Relaxed structures from a DFT study of an O vacancy holding one H in amorphous Ga-Zn oxide (Ga:Zn = 1:5)

They can include metastable forms and reference structures, such as a clean host or a free molecule. Learned potentials proposed many of the starting structures, and made any amorphous part.

A periodic cell (Ga12HO77Zn60, charge +1), relaxed in r2SCAN:
150
Lattice="12.4633 0 0 0 12.4633 0 0 0 12.4633" pbc="T T T"
O 7.239 3.259 0.085
O 2.103 4.3 0.095
O 7.341 6.798 0.423
H 4.45 9.458 0.479
O 6.451 0.085 0.628
O 2.967 11.929 0.852
Zn 0.454 4.948 0.982
O 3.276 6.758 0.964
O 0.127 9.154 1.018
Zn 11.857 7.322 1.106
O 4.584 2.416 1.155
Zn 2.67 2.733 1.151
O 11.841 3.401 1.198
O 9.945 7.924 1.235
Zn 10.678 9.85 1.244
Zn 7.48 1.64 1.291
Zn 7.48 8.701 1.254
Zn 9.932 3.827 1.429
Ga 4.173 8.269 1.52
Zn 4.764 12.236 1.455
Zn 10.285 0.413 1.594
O 12.184 0.593 2.014
O 9.281 2.018 2.026
Zn 6.639 6.037 2.031
Zn 1.649 0.205 2.068
Zn 1.431 9.496 2.305
O 0.454 6.339 2.448
O 5.765 7.913 2.36
Zn 2.396 6.334 2.717
O 10.375 11.118 2.659
O 1.926 2.046 2.795
Zn 12.439 2.411 2.783
O 10.033 5.184 2.833
Zn 5.339 3.084 2.876
O 2.913 8.473 2.867
O 7.892 9.293 3.024
Zn 9.524 7.057 3.064
O 6.911 1.821 3.16
O 5.968 4.822 3.261
O 1.313 11.088 3.309
O 4.721 11.621 3.313
Zn 11.995 11.862 3.595
O 7.795 6.669 3.909
Zn 9.473 9.857 3.894
Zn 8.717 2.089 3.974
O 2.966 5.075 4.036
Ga 6.718 8.161 4.008
Zn 5.632 0.74 4.052
O 11.189 2.744 4.166
Zn 12.285 6.967 4.276
O 10.704 8.126 4.263
Zn 2.98 11.314 4.256
Ga 10.519 4.435 4.443
Zn 2.701 2.155 4.582
O 4.615 2.393 4.607
Zn 7.377 4.986 4.809
Zn 4.693 5.334 4.788
Zn 3.248 8.117 4.798
Zn 5.501 10.604 5.045
O 1.568 7.2 5.146
O 8.877 3.823 5.17
O 5.064 7.313 5.168
O 11.936 0.216 5.374
Zn 1.575 4.998 5.41
O 3.693 9.896 5.435
O 2.583 0.32 5.472
O 11.746 5.378 5.478
O 6.795 9.218 5.614
O 8.891 1.012 5.687
Zn 12.061 2.246 5.818
O 1.407 3.052 5.768
O 9.698 10.325 5.77
Zn 10.184 12.133 5.822
O 5.826 12.356 5.778
O 5.965 4.61 6.153
Zn 10.616 8.525 6.201
Zn 5.531 2.766 6.391
Zn 0.98 12.295 6.493
Zn 4.118 0.333 6.667
Ga 5.878 7.954 6.735
Zn 7.404 0.302 6.812
Zn 9.074 2.71 6.859
Zn 1.284 7.275 7.051
Zn 8.287 9.786 7.065
O 11 3.033 7.34
Zn 3.171 9.891 7.313
O 12.061 8.173 7.384
O 4.092 2.09 7.525
O 7.218 2.17 7.516
Zn 2.152 2.57 7.496
Zn 11.82 4.908 7.497
O 1.41 5.331 7.483
O 7.017 6.815 7.556
O 1.378 10.861 7.716
O 9.35 8.348 7.795
O 7.279 11.16 7.924
O 0.951 1.147 8.043
Zn 6.092 5.206 8.072
O 5.18 8.972 8.106
O 4.073 11.49 8.074
O 2.447 8.317 8.235
O 4.312 5.849 8.362
Zn 0.68 9.35 8.577
Ga 5.642 10.737 8.644
Ga 2.712 5.154 8.807
Zn 11.808 1.958 8.85
Zn 8.191 7.126 8.97
Zn 10.835 7.713 8.986
Zn 2.074 12.131 8.967
O 11.476 5.812 9.204
Zn 4.007 7.642 9.196
O 2.543 3.401 9.346
O 10.714 0.429 9.401
Zn 7.062 1.877 9.415
Zn 4.013 1.987 9.475
O 8.829 2.75 9.989
O 7.303 5.271 9.957
O 12.384 8.527 10.128
O 3.117 0.498 10.274
O 2.349 6.132 10.389
Zn 0.509 6.704 10.428
O 7.853 0.258 10.466
O 5.556 2.347 10.475
O 12.06 3.034 10.541
O 9.243 7.626 10.503
O 5.592 10.867 10.495
Ga 9.465 1.119 10.559
Zn 11.14 4.73 10.815
Zn 1.512 3.188 10.941
O 4.917 7.571 10.894
Zn 11.484 11.917 10.872
O 0.882 11.39 11.045
Ga 8.147 4.038 11.102
Zn 9.157 9.368 11.22
Zn 6.205 6.212 11.299
Zn 5.587 9.196 11.409
Zn 0.156 9.655 11.625
Ga 6.887 11.663 11.568
Ga 2.206 0.049 11.753
O 10.629 10.371 11.794
O 4.884 4.861 11.853
Ga 3.254 5.672 11.966
O 10.467 0.807 12.106
Ga 5.438 3.125 12.125
O 9.58 4.754 12.057
O 12.093 6.1 12.059
O 7.45 9.847 12.092
O 1.479 1.679 12.284
Zn 11.983 2.01 12.325
Zn 9.242 6.683 12.267

A periodic cell (Ga12HO77Zn60, charge +1), relaxed in HSE06:
150
Lattice="12.4633 0 0 0 12.4633 0 0 0 12.4633" pbc="T T T"
O 7.235 3.265 0.081
O 2.1 4.301 0.095
O 7.343 6.81 0.432
H 4.442 9.465 0.498
O 6.437 0.069 0.626
O 2.962 11.919 0.839
Zn 0.444 4.946 0.971
O 3.283 6.75 0.964
O 0.148 9.155 1
O 4.59 2.465 1.147
Zn 2.679 2.735 1.148
Zn 11.873 7.327 1.094
O 11.835 3.398 1.197
O 9.962 7.92 1.236
Zn 10.697 9.84 1.238
Zn 7.456 1.642 1.29
Zn 7.476 8.711 1.257
Zn 9.929 3.82 1.439
Ga 4.177 8.252 1.526
Zn 4.767 12.155 1.457
Zn 10.289 0.414 1.596
O 12.183 0.592 2.016
O 9.267 2.005 2.028
Zn 1.649 0.213 2.058
Zn 6.653 6.054 2.051
Zn 1.448 9.511 2.287
O 0.449 6.333 2.442
O 5.769 7.928 2.366
Zn 2.386 6.336 2.718
O 10.39 11.108 2.656
O 1.93 2.045 2.79
Zn 12.441 2.408 2.775
O 10.025 5.176 2.843
Zn 5.342 3.086 2.881
O 2.913 8.466 2.859
O 7.905 9.289 3.026
Zn 9.533 7.055 3.065
O 6.896 1.808 3.157
O 5.979 4.822 3.264
O 1.327 11.094 3.295
O 4.722 11.605 3.32
Zn 12.008 11.858 3.59
O 7.795 6.672 3.902
Zn 9.489 9.856 3.895
Zn 8.695 2.075 3.973
O 2.97 5.088 4.04
Ga 6.733 8.166 4.008
Zn 5.617 0.733 4.058
O 11.209 2.751 4.168
Zn 12.284 6.952 4.277
O 10.708 8.122 4.267
Zn 2.979 11.305 4.269
Ga 10.518 4.424 4.444
Zn 2.698 2.144 4.581
O 4.612 2.384 4.604
Zn 7.38 4.985 4.808
Zn 4.704 5.345 4.775
Zn 3.25 8.119 4.794
O 1.569 7.199 5.141
Zn 5.494 10.602 5.063
O 8.875 3.812 5.16
O 5.069 7.319 5.168
O 11.936 0.208 5.374
Zn 1.589 4.993 5.417
O 3.689 9.891 5.445
O 2.586 0.313 5.477
O 11.732 5.375 5.479
O 6.795 9.216 5.606
O 8.89 0.999 5.688
Zn 12.067 2.251 5.82
O 1.416 3.049 5.773
O 9.701 10.325 5.776
Zn 10.192 12.131 5.838
O 5.822 12.356 5.782
O 5.963 4.602 6.149
Zn 10.612 8.522 6.205
Zn 5.525 2.761 6.389
Zn 0.981 12.295 6.494
Zn 4.116 0.328 6.68
Ga 5.885 7.958 6.727
Zn 7.399 0.301 6.816
Zn 9.068 2.702 6.845
Zn 1.287 7.27 7.044
Zn 8.297 9.784 7.07
O 10.996 3.034 7.338
Zn 3.166 9.904 7.325
O 12.062 8.166 7.379
O 4.091 2.086 7.527
O 7.219 2.162 7.523
Zn 2.154 2.563 7.502
Zn 11.814 4.912 7.493
O 1.412 5.329 7.487
O 7.015 6.819 7.55
O 1.371 10.865 7.722
O 9.349 8.335 7.798
O 7.282 11.153 7.927
O 0.937 1.152 8.04
Zn 6.072 5.224 8.047
O 5.191 8.969 8.099
O 4.084 11.482 8.078
O 2.449 8.316 8.226
O 4.3 5.847 8.37
Zn 0.684 9.335 8.559
Ga 5.646 10.73 8.64
Ga 2.704 5.155 8.815
Zn 11.791 1.96 8.851
Zn 8.2 7.098 8.97
Zn 10.839 7.717 8.988
Zn 2.024 12.14 8.986
O 11.47 5.813 9.203
Zn 4.015 7.645 9.188
O 2.542 3.405 9.347
O 10.699 0.432 9.404
Zn 7.067 1.888 9.427
Zn 4.012 1.985 9.477
O 8.827 2.756 10.011
O 7.319 5.291 9.977
O 12.39 8.532 10.123
O 3.11 0.495 10.267
O 2.34 6.125 10.394
Zn 0.503 6.708 10.426
O 7.856 0.264 10.48
O 5.553 2.365 10.471
O 12.061 3.035 10.544
O 9.243 7.639 10.505
O 5.601 10.872 10.487
Ga 9.463 1.126 10.567
Zn 11.136 4.732 10.816
Zn 1.51 3.191 10.942
O 4.918 7.591 10.891
Zn 11.466 11.915 10.874
O 0.878 11.409 11.029
Ga 8.15 4.051 11.112
Zn 9.148 9.379 11.214
Zn 6.198 6.226 11.307
Zn 5.578 9.213 11.412
Zn 0.162 9.67 11.61
Ga 6.884 11.666 11.564
Ga 2.21 0.051 11.747
O 4.875 4.873 11.835
O 10.631 10.367 11.792
Ga 3.247 5.67 11.967
O 10.471 0.809 12.104
Ga 5.438 3.148 12.116
O 9.58 4.759 12.063
O 12.095 6.098 12.054
O 7.448 9.857 12.093
O 1.486 1.674 12.284
Zn 11.988 2.014 12.323
Zn 9.237 6.691 12.264

A periodic cell (Ga12HO77Zn60, net moment 1 μB), relaxed in r2SCAN:
150
Lattice="12.4633 0 0 0 12.4633 0 0 0 12.4633" pbc="T T T"
O 2.074 4.243 0.044
O 7.248 3.324 0.09
O 7.343 6.863 0.424
O 6.433 0.139 0.583
H 5.281 10.199 0.721
O 2.975 11.881 0.859
Zn 0.461 4.92 0.974
O 3.267 6.575 1.044
O 0.186 9.147 0.995
O 4.583 2.607 1.135
Zn 2.678 2.713 1.144
Zn 11.921 7.317 1.103
O 11.826 3.386 1.194
O 10.026 7.907 1.242
Zn 7.349 8.828 1.194
Zn 10.71 9.837 1.209
Zn 7.444 1.651 1.268
Zn 9.915 3.824 1.418
Zn 4.87 11.797 1.408
Ga 4.092 8.186 1.462
Zn 10.28 0.403 1.589
O 12.189 0.581 2.008
O 9.265 2.008 2.01
Zn 6.632 6.083 2.027
Zn 1.674 0.203 2.061
O 5.722 7.94 2.341
Zn 1.506 9.516 2.257
O 0.438 6.28 2.466
O 10.394 11.097 2.641
O 1.925 2.042 2.796
Zn 12.435 2.397 2.776
O 10.006 5.168 2.835
Zn 2.372 6.269 2.789
Zn 5.343 3.115 2.87
O 2.886 8.393 2.884
Zn 9.522 7.058 3.028
O 7.874 9.307 2.992
O 6.895 1.832 3.151
O 5.981 4.854 3.268
O 1.336 11.084 3.3
O 4.739 11.563 3.341
Zn 12.01 11.838 3.578
O 7.8 6.693 3.903
Zn 9.467 9.838 3.859
Zn 5.605 0.731 4.009
Zn 8.693 2.083 3.958
Ga 6.711 8.18 3.974
O 2.969 5.007 4.094
O 11.189 2.735 4.162
Zn 12.276 6.951 4.279
O 10.7 8.111 4.261
Zn 2.982 11.307 4.277
Ga 10.511 4.423 4.438
Zn 2.71 2.168 4.582
O 4.622 2.392 4.597
Zn 7.383 5.004 4.8
Zn 4.701 5.326 4.805
Zn 3.245 8.112 4.805
Zn 5.504 10.598 5.05
O 1.565 7.168 5.147
O 8.868 3.815 5.166
O 5.055 7.3 5.169
O 11.945 0.195 5.367
Zn 1.569 4.975 5.446
O 3.688 9.887 5.449
O 2.602 0.322 5.485
O 11.735 5.36 5.486
O 6.794 9.21 5.598
O 8.885 0.999 5.671
O 9.69 10.316 5.742
Zn 12.054 2.228 5.812
O 1.398 3.024 5.784
Zn 10.181 12.121 5.788
O 5.826 12.366 5.759
O 5.983 4.602 6.168
Zn 10.61 8.517 6.191
Zn 5.543 2.753 6.38
Zn 0.992 12.299 6.497
Zn 4.136 0.306 6.694
Ga 5.883 7.943 6.721
Zn 7.397 0.284 6.812
Zn 9.066 2.695 6.846
Zn 8.285 9.776 7.049
Zn 1.291 7.268 7.052
O 10.993 3.02 7.331
Zn 3.201 9.889 7.333
O 12.064 8.169 7.371
O 4.105 2.08 7.521
O 7.228 2.152 7.517
Zn 2.164 2.549 7.504
Zn 11.814 4.897 7.497
O 1.415 5.325 7.497
O 7.036 6.823 7.549
O 1.398 10.863 7.714
O 9.36 8.35 7.788
O 7.276 11.139 7.92
O 0.951 1.138 8.06
Zn 6.102 5.224 8.082
O 5.169 8.963 8.076
O 4.107 11.476 8.112
O 2.45 8.31 8.233
O 4.324 5.874 8.378
Zn 0.69 9.349 8.558
Ga 5.665 10.69 8.7
Zn 11.799 1.959 8.845
Ga 2.729 5.159 8.815
Zn 8.201 7.133 8.982
Zn 10.849 7.708 8.983
Zn 2.061 12.122 9.002
O 11.482 5.799 9.2
Zn 4.018 7.67 9.219
O 2.556 3.399 9.335
O 10.709 0.435 9.4
Zn 7.075 1.873 9.424
Zn 4.045 1.994 9.473
O 8.834 2.777 10.011
O 7.311 5.35 9.973
O 12.415 8.518 10.11
O 3.143 0.516 10.276
O 5.577 2.438 10.447
O 2.36 6.141 10.388
Zn 0.52 6.697 10.417
O 7.845 0.272 10.451
O 12.055 3.021 10.541
O 9.304 7.633 10.491
O 5.641 10.795 10.54
Ga 9.459 1.126 10.564
Zn 11.15 4.73 10.828
Zn 1.512 3.132 10.914
O 4.913 7.744 10.912
Zn 11.522 11.928 10.851
O 0.942 11.396 10.972
Ga 8.148 4.091 11.098
Zn 9.253 9.385 11.188
Zn 6.191 6.362 11.297
Zn 0.23 9.656 11.602
Ga 6.954 11.618 11.592
O 4.895 4.94 11.736
Ga 2.254 0.032 11.76
Zn 5.085 9.392 11.753
O 10.758 10.364 11.765
Ga 3.225 5.618 11.967
O 10.472 0.793 12.1
Ga 5.453 3.22 12.099
O 9.589 4.791 12.059
O 12.132 6.087 12.054
O 7.752 10.011 12.171
O 1.479 1.638 12.289
Zn 11.988 1.992 12.329
Zn 9.241 6.729 12.284

A periodic cell (Ga12HO77Zn60, net moment 1 μB), relaxed in HSE06:
150
Lattice="12.4633 0 0 0 12.4633 0 0 0 12.4633" pbc="T T T"
O 7.244 3.327 0.087
O 2.078 4.246 0.051
O 7.335 6.891 0.432
O 6.432 0.13 0.582
H 5.349 10.158 0.727
O 2.978 11.878 0.842
Zn 0.455 4.917 0.966
O 0.205 9.142 0.977
O 4.591 2.623 1.129
Zn 2.688 2.716 1.142
O 3.264 6.573 1.052
Zn 11.934 7.318 1.095
O 11.822 3.384 1.194
O 10.041 7.901 1.243
Zn 7.336 8.862 1.192
Zn 10.727 9.824 1.202
Zn 7.431 1.652 1.269
Zn 9.914 3.819 1.428
Zn 4.874 11.765 1.403
Ga 4.077 8.18 1.487
Zn 10.287 0.402 1.588
Zn 1.677 0.208 2.047
O 12.192 0.581 2.007
O 9.259 1.994 2.015
Zn 6.628 6.112 2.041
Zn 1.519 9.523 2.243
O 5.71 7.954 2.359
O 0.429 6.27 2.464
O 10.413 11.087 2.636
O 1.93 2.039 2.788
Zn 12.438 2.393 2.769
O 9.995 5.158 2.848
Zn 2.358 6.267 2.796
Zn 5.348 3.117 2.873
O 2.866 8.375 2.899
Zn 9.531 7.053 3.029
O 7.881 9.311 2.99
O 6.886 1.823 3.149
O 5.989 4.855 3.264
O 1.352 11.089 3.283
O 4.74 11.555 3.338
Zn 12.027 11.834 3.571
O 7.797 6.698 3.896
Zn 9.481 9.837 3.855
Zn 5.596 0.723 4.011
Zn 8.675 2.069 3.958
Ga 6.725 8.189 3.969
O 2.973 5.008 4.096
O 11.211 2.743 4.166
Zn 12.273 6.931 4.284
O 10.703 8.105 4.263
Zn 2.986 11.302 4.281
Ga 10.507 4.412 4.442
Zn 2.707 2.158 4.579
O 4.62 2.382 4.59
Zn 7.385 5.003 4.792
Zn 4.71 5.336 4.789
Zn 3.242 8.11 4.817
Zn 5.494 10.599 5.06
O 8.863 3.803 5.156
O 1.563 7.149 5.154
O 5.047 7.298 5.182
O 11.947 0.188 5.363
O 2.605 0.315 5.486
Zn 1.59 4.971 5.459
O 11.708 5.36 5.493
O 3.682 9.885 5.458
O 6.787 9.206 5.588
O 8.888 0.986 5.672
O 9.693 10.314 5.742
Zn 12.06 2.233 5.817
O 1.407 3.022 5.788
Zn 10.19 12.117 5.801
O 5.826 12.366 5.76
O 5.981 4.591 6.157
Zn 10.606 8.511 6.192
Zn 5.537 2.745 6.374
Zn 0.995 12.297 6.493
Zn 4.135 0.301 6.703
Ga 5.888 7.944 6.714
Zn 7.394 0.283 6.815
Zn 9.058 2.688 6.833
Zn 8.296 9.771 7.048
Zn 1.29 7.257 7.054
O 10.985 3.021 7.331
Zn 3.198 9.906 7.346
O 12.065 8.166 7.365
O 4.103 2.075 7.521
O 7.228 2.144 7.524
Zn 2.165 2.54 7.509
Zn 11.802 4.901 7.495
O 1.415 5.318 7.507
O 7.036 6.823 7.54
O 1.392 10.869 7.72
O 9.358 8.335 7.787
O 7.288 11.131 7.919
Zn 6.079 5.24 8.047
O 0.929 1.145 8.053
O 5.191 8.955 8.078
O 4.129 11.466 8.108
O 2.454 8.311 8.219
O 4.31 5.865 8.387
Zn 0.695 9.335 8.538
Ga 5.678 10.684 8.692
Zn 11.78 1.966 8.848
Ga 2.721 5.153 8.827
Zn 8.209 7.108 8.982
Zn 10.853 7.712 8.983
Zn 1.987 12.137 9.027
O 11.475 5.801 9.2
Zn 4.026 7.669 9.205
O 2.554 3.396 9.337
O 10.696 0.441 9.406
Zn 7.079 1.888 9.438
Zn 4.043 1.986 9.473
O 8.832 2.787 10.033
O 7.321 5.373 9.999
O 12.426 8.523 10.104
O 3.135 0.507 10.262
O 5.57 2.455 10.445
O 2.348 6.123 10.397
Zn 0.515 6.701 10.417
O 7.848 0.286 10.461
O 12.057 3.027 10.545
O 9.307 7.646 10.49
O 5.657 10.807 10.528
Ga 9.457 1.136 10.571
Zn 11.143 4.737 10.831
Zn 1.511 3.144 10.919
O 4.883 7.745 10.919
Zn 11.505 11.93 10.857
O 0.939 11.417 10.96
Ga 8.148 4.106 11.111
Zn 9.256 9.399 11.175
Zn 6.177 6.376 11.312
Zn 0.238 9.668 11.588
Ga 6.959 11.624 11.592
O 4.89 4.948 11.747
Zn 5.072 9.409 11.717
Ga 2.262 0.038 11.752
O 10.77 10.361 11.762
Ga 3.223 5.625 11.974
O 10.477 0.799 12.097
Ga 5.454 3.233 12.095
O 9.584 4.801 12.068
O 12.136 6.083 12.051
O 7.775 10.035 12.166
O 1.488 1.637 12.286
Zn 11.994 1.999 12.327
Zn 9.227 6.743 12.281

A periodic cell (Ga12HO77Zn60, charge -1), relaxed in r2SCAN:
150
Lattice="12.4633 0 0 0 12.4633 0 0 0 12.4633" pbc="T T T"
O 7.215 3.317 0.067
O 2.132 4.301 0.09
H 5.557 12.008 0.382
O 7.369 6.76 0.455
O 8.056 12.438 0.718
O 2.596 11.538 0.842
O 3.273 6.857 0.935
O 0.143 9.203 0.946
Zn 0.501 4.974 1.001
O 4.569 2.559 1.114
Zn 11.916 7.366 1.11
Zn 2.666 2.729 1.19
O 11.884 3.433 1.165
O 9.996 7.904 1.244
Zn 10.663 9.852 1.207
Zn 7.612 1.755 1.257
Zn 7.407 8.674 1.283
Zn 4.511 11.101 1.312
Zn 9.939 0.282 1.39
Zn 9.98 3.888 1.439
Ga 4.218 8.425 1.437
O 12.001 0.576 1.893
Zn 1.505 0.214 2.03
Zn 6.595 5.997 2.022
O 9.385 2.15 2.111
Zn 1.571 9.725 2.063
O 0.482 6.362 2.447
O 5.719 7.824 2.41
Zn 12.29 2.345 2.739
Zn 2.432 6.445 2.689
O 10.334 11.045 2.664
O 1.836 2.003 2.779
Zn 5.351 3.041 2.849
O 2.909 8.562 2.82
O 10.088 5.22 2.864
O 6.892 1.762 3.093
Zn 9.493 7.069 3.066
O 7.892 9.194 3.056
O 5.97 4.781 3.276
O 1.234 11.128 3.322
O 4.654 11.418 3.25
Zn 11.887 11.882 3.52
Zn 5.566 0.604 3.83
Zn 9.465 9.82 3.904
Zn 8.7 2.066 3.956
O 2.944 5.104 3.982
O 7.8 6.622 3.971
Ga 6.693 8.091 4.03
O 11.24 2.774 4.23
Zn 12.287 6.969 4.264
O 10.693 8.097 4.288
Zn 2.907 11.253 4.265
Zn 2.668 2.092 4.55
O 4.588 2.287 4.533
Ga 10.516 4.437 4.471
Zn 3.222 8.137 4.745
Zn 7.354 4.945 4.831
Zn 4.666 5.325 4.755
Zn 5.462 10.542 5.035
O 1.567 7.191 5.147
O 8.871 3.807 5.184
O 5.02 7.286 5.192
O 11.915 0.209 5.346
Zn 1.573 4.989 5.381
O 2.584 0.283 5.477
O 11.75 5.384 5.503
O 3.652 9.878 5.476
O 6.768 9.178 5.617
O 5.805 12.336 5.644
O 8.872 0.99 5.664
O 1.44 3.042 5.771
O 9.684 10.304 5.788
Zn 10.172 12.113 5.823
Zn 12.085 2.234 5.861
O 5.902 4.548 6.138
Zn 10.594 8.484 6.209
Zn 5.492 2.681 6.314
Zn 0.96 12.261 6.453
Zn 4.141 0.261 6.655
Zn 7.351 0.265 6.748
Ga 5.848 7.936 6.751
Zn 9.053 2.667 6.856
Zn 1.302 7.26 7.052
Zn 8.266 9.754 7.068
O 10.978 3.034 7.349
O 12.053 8.136 7.38
Zn 3.219 9.896 7.38
O 4.081 2.028 7.519
O 7.174 2.129 7.479
Zn 2.153 2.533 7.504
Zn 11.823 4.907 7.503
O 1.421 5.316 7.487
O 7.001 6.78 7.536
O 1.38 10.85 7.693
O 9.326 8.303 7.791
O 7.253 11.14 7.875
O 0.883 1.141 8.017
Zn 6.046 5.185 8.031
O 5.174 8.967 8.115
O 4.138 11.484 8.114
O 2.444 8.308 8.251
O 4.301 5.853 8.397
Zn 0.673 9.332 8.54
Ga 2.708 5.13 8.826
Ga 5.687 10.714 8.764
Zn 11.736 1.951 8.876
Zn 8.168 7.074 8.984
Zn 10.812 7.697 9.003
Zn 1.929 12.134 9.001
O 11.477 5.792 9.217
Zn 4.016 7.661 9.237
O 10.569 0.432 9.302
Zn 6.984 1.851 9.39
O 2.538 3.369 9.35
Zn 3.987 1.898 9.479
O 8.763 2.763 9.966
O 7.309 5.337 9.972
O 12.375 8.514 10.092
O 3.064 0.435 10.294
O 7.695 0.268 10.428
O 5.5 2.457 10.435
O 2.341 6.128 10.39
Zn 0.506 6.703 10.424
Ga 9.33 1.088 10.534
O 12.094 3.013 10.546
O 9.259 7.62 10.501
O 5.692 10.836 10.584
Zn 11.179 4.706 10.846
Zn 11.366 11.921 10.777
O 4.929 7.701 10.909
O 0.788 11.416 10.868
Zn 1.53 3.157 10.975
Ga 8.146 4.073 11.085
Zn 6.214 6.348 11.302
Zn 9.066 9.353 11.251
Zn 0.092 9.686 11.559
Zn 5.285 9.362 11.739
O 10.592 10.357 11.741
O 4.902 4.971 11.828
Ga 6.999 11.679 11.838
Ga 2.12 12.418 11.752
O 10.484 0.85 11.976
O 9.597 4.759 12.047
Ga 3.253 5.721 11.982
Ga 5.413 3.228 12.092
O 12.119 6.108 12.068
O 7.44 9.779 12.172
O 1.507 1.617 12.328
Zn 9.267 6.695 12.28
Zn 11.983 1.961 12.373

A periodic cell (Ga12HO77Zn60, charge -1), relaxed in HSE06:
150
Lattice="12.4633 0 0 0 12.4633 0 0 0 12.4633" pbc="T T T"
O 7.21 3.313 0.061
O 2.134 4.301 0.093
H 5.55 12.021 0.361
O 7.366 6.775 0.463
O 8.05 12.443 0.714
O 2.601 11.549 0.825
O 3.282 6.848 0.938
O 0.157 9.2 0.933
Zn 0.499 4.97 0.993
O 4.574 2.563 1.107
Zn 11.925 7.365 1.098
Zn 2.672 2.725 1.182
O 11.886 3.43 1.172
O 10.009 7.897 1.242
Zn 10.675 9.835 1.209
Zn 7.611 1.755 1.265
Zn 7.397 8.688 1.288
Zn 4.512 11.114 1.318
Zn 9.933 0.287 1.397
Ga 4.215 8.415 1.444
Zn 9.987 3.887 1.455
O 12.005 0.576 1.896
Zn 1.502 0.213 2.018
Zn 6.598 6.019 2.038
O 9.382 2.148 2.122
Zn 1.575 9.72 2.06
O 0.478 6.358 2.44
O 5.722 7.842 2.421
Zn 12.298 2.341 2.739
Zn 2.422 6.445 2.688
O 10.347 11.037 2.661
O 1.844 1.996 2.772
Zn 5.355 3.038 2.847
O 2.906 8.55 2.821
O 10.086 5.214 2.88
O 6.889 1.759 3.096
Zn 9.502 7.066 3.068
O 7.912 9.185 3.058
O 5.972 4.778 3.267
O 1.248 11.128 3.31
O 4.659 11.418 3.255
Zn 11.9 11.875 3.514
Zn 5.566 0.601 3.842
Zn 9.484 9.817 3.905
Zn 8.688 2.059 3.962
O 2.941 5.111 3.985
O 7.795 6.619 3.955
Ga 6.709 8.096 4.028
O 11.26 2.781 4.236
Zn 12.292 6.958 4.262
O 10.699 8.091 4.291
Zn 2.916 11.25 4.266
Zn 2.664 2.083 4.546
O 4.584 2.276 4.522
Ga 10.52 4.428 4.476
Zn 4.672 5.338 4.729
Zn 7.355 4.939 4.815
Zn 3.227 8.144 4.751
O 1.571 7.191 5.145
Zn 5.457 10.549 5.059
O 8.871 3.803 5.177
O 5.027 7.29 5.195
O 11.914 0.199 5.343
Zn 1.578 4.983 5.385
O 2.588 0.276 5.48
O 11.743 5.384 5.504
O 3.65 9.88 5.488
O 6.771 9.178 5.608
O 8.877 0.981 5.673
O 5.811 12.342 5.652
O 1.446 3.038 5.773
O 9.701 10.3 5.791
Zn 10.179 12.111 5.838
Zn 12.087 2.235 5.871
O 5.895 4.531 6.11
Zn 10.602 8.475 6.212
Zn 5.482 2.668 6.305
Zn 0.965 12.255 6.442
Zn 4.138 0.256 6.666
Ga 5.864 7.939 6.743
Zn 7.354 0.262 6.761
Zn 9.04 2.668 6.847
Zn 1.314 7.256 7.046
Zn 8.289 9.743 7.067
O 10.965 3.047 7.348
O 12.062 8.13 7.378
Zn 3.219 9.925 7.4
O 4.073 2.025 7.517
O 7.17 2.124 7.486
Zn 2.149 2.524 7.505
Zn 11.817 4.918 7.502
O 1.421 5.315 7.492
O 7.006 6.768 7.521
O 1.373 10.863 7.705
O 9.33 8.276 7.788
O 7.287 11.127 7.88
O 0.836 1.161 7.995
Zn 6.006 5.2 7.964
O 5.211 8.95 8.121
O 4.193 11.468 8.098
O 2.457 8.316 8.238
O 4.284 5.845 8.401
Zn 0.686 9.317 8.522
Ga 2.697 5.124 8.834
Ga 5.718 10.701 8.756
Zn 11.699 1.972 8.881
Zn 8.178 7.036 8.983
Zn 10.818 7.702 9.007
Zn 1.771 12.169 9.042
O 11.473 5.796 9.221
Zn 4.031 7.66 9.223
O 10.554 0.441 9.318
O 2.53 3.365 9.348
Zn 6.983 1.865 9.404
Zn 3.976 1.877 9.476
O 8.756 2.772 9.987
O 7.334 5.361 10.009
O 12.387 8.523 10.089
O 3.028 0.418 10.26
O 7.697 0.277 10.435
O 5.481 2.446 10.437
O 2.333 6.112 10.396
Zn 0.504 6.71 10.423
Ga 9.322 1.101 10.547
O 9.263 7.632 10.5
O 12.089 3.019 10.554
O 5.714 10.838 10.572
Zn 11.329 11.923 10.797
Zn 11.175 4.715 10.852
O 4.913 7.698 10.914
O 0.765 11.445 10.869
Zn 1.524 3.167 10.976
Ga 8.151 4.085 11.104
Zn 9.059 9.36 11.244
Zn 6.202 6.349 11.316
Zn 0.088 9.698 11.55
Zn 5.292 9.365 11.713
O 10.59 10.352 11.745
Ga 2.128 12.423 11.745
O 4.894 4.965 11.824
Ga 7.002 11.682 11.836
O 10.476 0.862 11.983
Ga 3.253 5.72 11.983
Ga 5.413 3.228 12.085
O 9.598 4.765 12.062
O 12.128 6.105 12.064
O 7.444 9.79 12.176
O 1.513 1.616 12.319
Zn 9.253 6.703 12.275
Zn 11.986 1.964 12.378
